Relaxed structures from a DFT study of these cases:
- cleavage on the (311) plane of Cu (Fm-3m)
- the (311) surface of Cu (Fm-3m); cut between atomic planes 1.08 Å apart

They can include metastable forms, forms that only their symmetry keeps from distorting, and reference structures, such as a clean host or a free molecule. Many lattices were held, and may come from another functional. Learned potentials proposed many of the starting structures, and made any amorphous part.

A slab (15 Cu atoms), relaxed in r2SCAN with the first 3 atoms held:
15
Lattice="2.5267 0 0 1.2634 4.1901 0 0 0 27.6" pbc="T T F"
Cu 1.265 3.426 12.716
Cu 2.528 1.522 13.793
Cu 2.528 3.807 14.87
Cu 2.525 2.287 6.366
Cu 1.26 0.382 7.293
Cu 1.262 2.692 8.415
Cu 2.525 0.768 9.483
Cu 2.525 3.049 10.561
Cu 1.264 1.142 11.641
Cu 1.265 1.901 15.945
Cu 1.268 4.185 17.025
Cu 2.531 2.276 18.103
Cu 1.267 0.352 19.171
Cu 1.269 2.661 20.293
Cu 2.531 0.757 21.22
